Relaxed surfaces of PdAg3 (Pm-3m)

Miller indices refer to the conventional cell with roughly a = 4.0 Å. A slab's termination, or an adsorbate's site, needn't be the most stable one. Unless it was free, the lattice is the bulk crystal's, which may come from another functional.

A (111) slab with O added as an adsorbate (Ag12OPd4), relaxed in RPBE with the first 8 atoms held:
17
Lattice="5.8631 0 0 2.9315 5.0776 0 0 0 21.5807" pbc="T T F"
Ag 4.403 2.542 5.94
Ag 7.323 2.542 5.94
Ag 5.863 5.07 5.94
Pd 0 0 6.059
Pd 5.863 3.385 8.328
Ag 1.476 0.852 8.355
Ag 4.387 0.852 8.355
Ag 2.932 3.374 8.355
Pd 2.932 1.65 10.722
Ag 4.4 4.187 10.723
Ag 7.326 4.187 10.723
Ag 5.863 1.67 10.771
Pd 2.932 5.023 13.072
Ag 5.863 4.998 13.083
Ag 1.418 2.386 13.181
Ag 4.445 2.386 13.181
O 2.932 3.461 14.314

A (111) slab with O added as an adsorbate (Ag12OPd4), relaxed in RPBE with the first 8 atoms held:
17
Lattice="5.8631 0 0 2.9315 5.0776 0 0 0 21.5807" pbc="T T F"
Ag 4.403 2.542 5.94
Ag 7.323 2.542 5.94
Ag 5.863 5.07 5.94
Pd 0 0 6.059
Pd 5.863 3.385 8.328
Ag 1.476 0.852 8.355
Ag 4.387 0.852 8.355
Ag 2.932 3.374 8.355
Ag 5.863 1.698 10.73
Ag 4.413 4.222 10.731
Ag 7.324 4.228 10.73
Pd 2.965 1.673 10.751
Pd 5.849 0.008 13.075
Ag 1.524 2.505 13.104
Ag 3.042 0.002 13.194
Ag 4.451 2.443 13.194
O 4.264 4.308 14.317

A (111) slab with OH added as an adsorbate (Ag12HOPd4), relaxed in RPBE with the first 8 atoms held:
18
Lattice="5.8631 0 0 2.9315 5.0776 0 0 0 21.5807" pbc="T T F"
Ag 4.403 2.542 5.94
Ag 7.323 2.542 5.94
Ag 5.863 5.07 5.94
Pd 0 0 6.059
Pd 5.863 3.385 8.328
Ag 1.476 0.852 8.355
Ag 4.387 0.852 8.355
Ag 2.932 3.374 8.355
Ag 5.863 1.714 10.719
Ag 4.416 4.221 10.719
Ag 7.31 4.221 10.719
Pd 2.932 1.693 10.813
Pd 0 0 12.934
Ag 2.932 0.065 13.158
Ag 1.522 2.507 13.158
Ag 4.342 2.507 13.158
O 5.863 3.385 14.653
H 5.862 3.387 15.622

A (111) slab with OH added as an adsorbate (Ag12HOPd4), relaxed in RPBE with the first 8 atoms held:
18
Lattice="5.8631 0 0 2.9315 5.0776 0 0 0 21.5807" pbc="T T F"
Ag 4.403 2.542 5.94
Ag 7.323 2.542 5.94
Ag 5.863 5.07 5.94
Pd 0 0 6.059
Pd 5.863 3.385 8.328
Ag 1.476 0.852 8.355
Ag 4.387 0.852 8.355
Ag 2.932 3.374 8.355
Pd 2.934 1.714 10.735
Ag 5.873 1.715 10.736
Ag 4.409 4.251 10.722
Ag 7.348 4.232 10.778
Ag 2.932 0.054 13.109
Pd 5.833 0.053 13.114
Ag 4.344 2.593 13.076
Ag 7.327 2.623 13.218
O 0.795 1.063 14.842
H 5.926 1.386 15.396

A (111) slab with OH added as an adsorbate (Ag12HOPd4), relaxed in RPBE with the first 8 atoms held:
18
Lattice="5.8631 0 0 2.9315 5.0776 0 0 0 21.5807" pbc="T T F"
Ag 4.403 2.542 5.94
Ag 7.323 2.542 5.94
Ag 5.863 5.07 5.94
Pd 0 0 6.059
Pd 5.863 3.385 8.328
Ag 1.476 0.852 8.355
Ag 4.387 0.852 8.355
Ag 2.932 3.374 8.355
Pd 2.932 1.714 10.748
Ag 5.863 1.711 10.735
Ag 4.394 4.223 10.741
Ag 7.332 4.223 10.742
Ag 2.931 0.018 13.09
Pd 2.931 5.075 13.077
Ag 1.522 2.569 13.163
Ag 4.341 2.569 13.163
O 5.865 1.52 14.685
H 5.871 1.16 15.586
